Relaxed crystal structures

Hf2GeH (I4/mcm), relaxed in r2SCAN:
{"group": "I4/mcm", "cell": {"a": 6.534, "c": 5.536}, "sites": [["Hf", "8h", 0.1616, 0.6616, 0], ["Ge", "4a", 0, 0, 0.25], ["H", "4b", 0, 0.5, 0.25]]}

Hf2CH (P3m1), relaxed in r2SCAN:
{"group": "P3m1", "cell": {"a": 3.293, "c": 5.35}, "sites": [["C", "1a", 0, 0, 0], ["Hf", "1b", "1/3", "2/3", 0.2362], ["Hf", "1c", "2/3", "1/3", 0.7605], ["H", "1b", "1/3", "2/3", 0.6123]]}

Ta9H7 (Imm2), relaxed in r2SCAN:
{"group": "Imm2", "cell": {"a": 10.176, "b": 10.199, "c": 3.459}, "sites": [["Ta", "2a", 0, 0, 0], ["Ta", "4c", 0.3332, 0, -0.0065], ["Ta", "4d", 0, 0.3289, -0.0038], ["Ta", "8e", 0.3383, 0.3333, -0.0107], ["H", "2b", 0, 0.5, 0.2378], ["H", "4c", 0.8335, 0, 0.7416], ["H", "8e", 0.3306, 0.167, 0.2446]]}

VCrH2 (R-3m), no spin, relaxed in r2SCAN:
{"group": "R-3m", "cell": {"a": 2.727, "c": 13.157}, "sites": [["V", "3a", 0, 0, 0], ["Cr", "3b", 0, 0, 0.5], ["H", "6c", 0, 0, 0.2456]]}

Mo9H11 (R-3m), relaxed in r2SCAN:
{"group": "R-3m", "cell": {"a": 2.954, "c": 65.147}, "sites": [["Mo", "3a", 0, 0, 0], ["Mo", "6c", 0, 0, 0.2919], ["Mo", "6c", 0, 0, 0.0763], ["Mo", "6c", 0, 0, 0.2205], ["Mo", "6c", 0, 0, 0.1485], ["H", "6c", 0, 0, 0.0293], ["H", "6c", 0, 0, 0.3214], ["H", "6c", 0, 0, 0.3917], ["H", "6c", 0, 0, 0.4281], ["H", "6c", 0, 0, 0.464], ["H", "3b", 0, 0, 0.5]]}

W9H11 (R-3m), relaxed in r2SCAN:
{"group": "R-3m", "cell": {"a": 2.965, "c": 65.194}, "sites": [["W", "3a", 0, 0, 0], ["W", "6c", 0, 0, 0.2969], ["W", "6c", 0, 0, 0.0711], ["W", "6c", 0, 0, 0.2195], ["W", "6c", 0, 0, 0.148], ["H", "6c", 0, 0, 0.3509], ["H", "6c", 0, 0, 0.3873], ["H", "6c", 0, 0, 0.4638], ["H", "3b", 0, 0, 0.5], ["H", "6c", 0, 0, 0.1011], ["H", "6c", 0, 0, 0.2496]]}

Ta9C3H8 (P3m1), relaxed in r2SCAN:
{"group": "P3m1", "cell": {"a": 3.175, "c": 22.709}, "sites": [["Ta", "1a", 0, 0, 0], ["Ta", "1b", "1/3", "2/3", 0.1063], ["Ta", "1c", "2/3", "1/3", 0.2182], ["Ta", "1b", "1/3", "2/3", 0.3242], ["Ta", "1c", "2/3", "1/3", 0.4484], ["Ta", "1b", "1/3", "2/3", 0.5529], ["Ta", "1c", "2/3", "1/3", 0.6769], ["Ta", "1b", "1/3", "2/3", 0.783], ["Ta", "1c", "2/3", "1/3", 0.8937], ["C", "1a", 0, 0, 0.2709], ["C", "1a", 0, 0, 0.5007], ["C", "1a", 0, 0, 0.7309], ["H", "1a", 0, 0, 0.0835], ["H", "1b", "1/3", "2/3", 0.1876], ["H", "1b", "1/3", "2/3", 0.8669], ["H", "1c", "2/3", "1/3", 0.9766], ["H", "1b", "1/3", "2/3", 0.4106], ["H", "1c", "2/3", "1/3", 0.3617], ["H", "1b", "1/3", "2/3", 0.6404], ["H", "1c", "2/3", "1/3", 0.5908]]}

Ta2CH2 (P-3m1), relaxed in r2SCAN:
{"group": "P-3m1", "cell": {"a": 3.196, "c": 5.16}, "sites": [["C", "1a", 0, 0, 0], ["Ta", "2d", "1/3", "2/3", 0.2278], ["H", "2d", "1/3", "2/3", 0.6067]]}
